Relaxed crystal structures

In(IO3)3 (R-3), relaxed in r2SCAN+rVV10:
{"group": "R-3", "cell": {"a": 9.714, "c": 14.077}, "sites": [["In", "6c", 0, 0, 0.1766], ["I", "18f", 0.0049, 0.2971, 0.5823], ["O", "18f", 0.0311, 0.1863, 0.2728], ["O", "18f", 0.0301, 0.7547, 0.5432], ["O", "18f", 0.0454, 0.2009, 0.9087]]}

Fe(IO3)3 (P63), relaxed in r2SCAN+rVV10:
{"group": "P6_3", "cell": {"a": 9.255, "c": 5.065}, "sites": [["Fe", "2b", "1/3", "2/3", 0.088], ["I", "6c", 0.3332, 0.3145, -0.0459], ["O", "6c", 0.2218, 0.1737, 0.6895], ["O", "6c", 0.5455, 0.4194, 0.8076], ["O", "6c", 0.2869, 0.477, 0.8504]]}

Cu(IO3)2 (P21), relaxed in r2SCAN+rVV10:
{"group": "P2_1", "cell": {"a": 5.574, "b": 4.898, "c": 9.317, "beta": 96.55}, "sites": [["Cu", "2a", 0.7795, 0.088, 0.7546], ["I", "2a", 0.7425, 0.0177, 0.0969], ["I", "2a", 0.2647, 0.0034, 0.5699], ["O", "2a", 0.8551, 0.8845, 0.9333], ["O", "2a", 0.9073, 0.7693, 0.2216], ["O", "2a", 0.4544, 0.8439, 0.0891], ["O", "2a", 0.3449, 0.79, 0.4197], ["O", "2a", 0.4954, 0.8563, 0.7055], ["O", "2a", 1.0187, 0.7948, 0.62]]}

Cu(IO3)3 (P63), relaxed in r2SCAN+rVV10:
{"group": "P6_3", "cell": {"a": 9, "c": 5.191}, "sites": [["Cu", "2b", "1/3", "2/3", 0.088], ["I", "6c", 0.3363, 0.3145, -0.0485], ["O", "6c", 0.2206, 0.1705, 0.6925], ["O", "6c", 0.5536, 0.4305, 0.7989], ["O", "6c", 0.2821, 0.4776, 0.8516]]}

Cu(IO3)3 (R-3), relaxed in r2SCAN+rVV10:
{"group": "R-3", "cell": {"a": 9.418, "c": 13.902}, "sites": [["Cu", "6c", 0, 0, 0.1802], ["I", "18f", 0.0078, 0.3036, 0.5795], ["O", "18f", 0.0231, 0.1744, 0.2677], ["O", "18f", 0.0275, 0.7577, 0.5473], ["O", "18f", 0.046, 0.1893, 0.9029]]}

Pd3I2O12 (C2), relaxed in r2SCAN+rVV10:
{"group": "C2", "cell": {"a": 10.589, "b": 8.851, "c": 5.107, "beta": 119.29}, "sites": [["Pd", "2a", 0, 0, 0], ["Pd", "4c", 0.2506, 0.3316, 0.2451], ["I", "4c", 0.2467, 0.6649, 0.2417], ["O", "4c", 0.1322, 0.0024, 0.7743], ["O", "4c", 0.1347, 0.177, 0.3234], ["O", "4c", 0.1341, 0.8171, 0.3052], ["O", "4c", 0.1388, 0.5066, 0.2736], ["O", "4c", 0.135, 0.6749, 0.8223], ["O", "4c", 0.1361, 0.3118, 0.804]]}

Ag(IO3)2 (P21/c), relaxed in r2SCAN+rVV10:
{"group": "P2_1/c", "cell": {"a": 5.36, "b": 10.045, "c": 8.484, "beta": 136.53}, "sites": [["Ag", "2a", 0, 0, 0], ["I", "4e", 1.0667, 0.2122, 0.3627], ["O", "4e", 0.0339, 0.1872, 0.1327], ["O", "4e", 0.2371, 0.3833, 0.4247], ["O", "4e", 0.4974, 0.1333, 0.5966]]}

Cr2O4(IO3) (P1), relaxed in r2SCAN+rVV10:
{"group": "P1", "cell": {"a": 5.045, "b": 6.37, "c": 9.198, "alpha": 88.14, "beta": 87.38, "gamma": 85.32}, "sites": [["Cr", "1a", 0, 0, 0], ["Cr", "1a", 0.0615, 0.4983, 0.9039], ["Cr", "1a", 0.4876, 0.9659, 0.2423], ["Cr", "1a", 0.5515, 0.4628, 0.149], ["I", "1a", 0.5347, 0.6438, 0.6611], ["I", "1a", 0.9499, 0.0793, 0.4598], ["O", "1a", 0.1441, 0.7903, 0.9193], ["O", "1a", 0.1657, 0.0521, 0.1428], ["O", "1a", 0.2599, 0.4808, 0.7187], ["O", "1a", 0.2961, 0.9664, 0.4339], ["O", "1a", 0.3772, 0.4128, 0.0114], ["O", "1a", 0.4193, 0.6739, 0.2298], ["O", "1a", 0.5508, 0.2575, 0.2671], ["O", "1a", 0.6934, 0.9612, 0.0572], ["O", "1a", 0.6968, 0.4686, 0.5335], ["O", "1a", 0.7276, 0.5999, 0.8231], ["O", "1a", 0.8022, 0.8864, 0.3498], ["O", "1a", 0.8588, 0.4972, 0.0924], ["O", "1a", 0.8833, 0.9601, 0.6333], ["O", "1a", 0.9979, 0.2045, 0.8863]]}

Cr2O4(IO3) (P1), relaxed in r2SCAN+rVV10:
{"group": "P1", "cell": {"a": 6.517, "b": 6.446, "c": 6.589, "alpha": 99.53, "beta": 90.8, "gamma": 89.57}, "sites": [["Cr", "1a", 0, 0.023, 0.139], ["Cr", "1a", 0.495, 0.4388, 0.8569], ["Cr", "1a", 0.4964, -0.0214, 0.0093], ["Cr", "1a", -0.0009, 0.4804, -0.0138], ["O", "1a", 0.2942, 0.0468, 0.153], ["O", "1a", 0.9657, 0.3253, 0.1591], ["O", "1a", 0.7055, 0.9896, 0.1494], ["O", "1a", 0.0323, 0.7196, 0.112], ["O", "1a", 0.1991, 0.4017, 0.8458], ["O", "1a", 0.5172, 0.1368, 0.839], ["O", "1a", 0.788, 0.4724, 0.8437], ["O", "1a", 0.4552, 0.7402, 0.8799], ["O", "1a", -0.0279, 1.0038, 0.8397], ["O", "1a", 0.4878, 0.456, 0.1584], ["O", "1a", -0.0163, 0.0648, 0.4397], ["O", "1a", 0.4778, 0.3972, 0.5564], ["I", "1a", 0.1344, 0.9248, 0.6123], ["I", "1a", 0.6283, 0.5487, 0.3989], ["O", "1a", 0.0421, 0.665, 0.5386], ["O", "1a", 0.5161, 0.8023, 0.4642]]}

Ag(IO3)2 (P21), relaxed in r2SCAN+rVV10:
{"group": "P2_1", "cell": {"a": 5.943, "b": 4.446, "c": 10.073, "beta": 96.84}, "sites": [["Ag", "2a", 0.7707, 0.088, 0.7545], ["I", "2a", 0.7408, 0.0293, 0.0906], ["I", "2a", 0.2593, 0.0074, 0.5749], ["O", "2a", 0.8443, 0.8603, 0.9429], ["O", "2a", 0.8917, 0.7639, 0.2117], ["O", "2a", 0.4715, 0.8387, 0.0883], ["O", "2a", 0.3485, 0.788, 0.4358], ["O", "2a", 0.4619, 0.8302, 0.7053], ["O", "2a", 0.0211, 0.7762, 0.6075]]}

Fe(IO3)3 (R-3), relaxed in r2SCAN+rVV10:
{"group": "R-3", "cell": {"a": 9.51, "c": 13.871}, "sites": [["Fe", "6c", 0, 0, 0.1774], ["I", "18f", 0.0066, 0.2998, 0.5806], ["O", "18f", 0.0222, 0.1766, 0.2657], ["O", "18f", 0.0234, 0.7549, 0.5471], ["O", "18f", 0.0391, 0.1887, 0.9051]]}

Ag(IO3)2 (P21/c), relaxed in HSE06+D3:
{"group": "P2_1/c", "cell": {"a": 5.36, "b": 10.105, "c": 8.386, "beta": 135.89}, "sites": [["Ag", "2a", 0, 0, 0], ["I", "4e", 0.0478, 0.2127, 0.3552], ["O", "4e", 0.0131, 0.1854, 0.1242], ["O", "4e", 0.2109, 0.3817, 0.411], ["O", "4e", 0.4659, 0.134, 0.5851]]}

Cr(IO3)3 (P63), relaxed in r2SCAN+rVV10:
{"group": "P6_3", "cell": {"a": 9.136, "c": 5.088}, "sites": [["Cr", "2b", "1/3", "2/3", 0.088], ["I", "6c", 0.3322, 0.3136, -0.0493], ["O", "6c", 0.2187, 0.1744, 0.6838], ["O", "6c", 0.547, 0.4216, 0.8008], ["O", "6c", 0.2854, 0.4789, 0.8507]]}

Au(IO3)2 (P21/c), relaxed in r2SCAN:
{"group": "P2_1/c", "cell": {"a": 5.434, "b": 10.266, "c": 8.588, "beta": 135.34}, "sites": [["Au", "2a", 0, 0, 0], ["I", "4e", 0.0025, 0.216, 0.3196], ["O", "4e", -0.0281, 0.1896, 0.0919], ["O", "4e", 0.1507, 0.3868, 0.3731], ["O", "4e", 0.4196, 0.1423, 0.5426]]}

Ni(IO3)2 (P21), relaxed in r2SCAN+rVV10:
{"group": "P2_1", "cell": {"a": 5.414, "b": 4.933, "c": 9.356, "beta": 90.2}, "sites": [["Ni", "2a", 0.7662, 0.088, 0.7543], ["I", "2a", 0.7339, 0.0096, 0.0977], ["I", "2a", 0.26, 0.0213, 0.5707], ["O", "2a", 0.8471, 0.8638, 0.9308], ["O", "2a", 0.911, 0.7985, 0.222], ["O", "2a", 0.4443, 0.818, 0.1062], ["O", "2a", 0.3367, 0.7947, 0.4227], ["O", "2a", 0.4706, 0.8577, 0.6982], ["O", "2a", 0.9824, 0.8415, 0.6298]]}
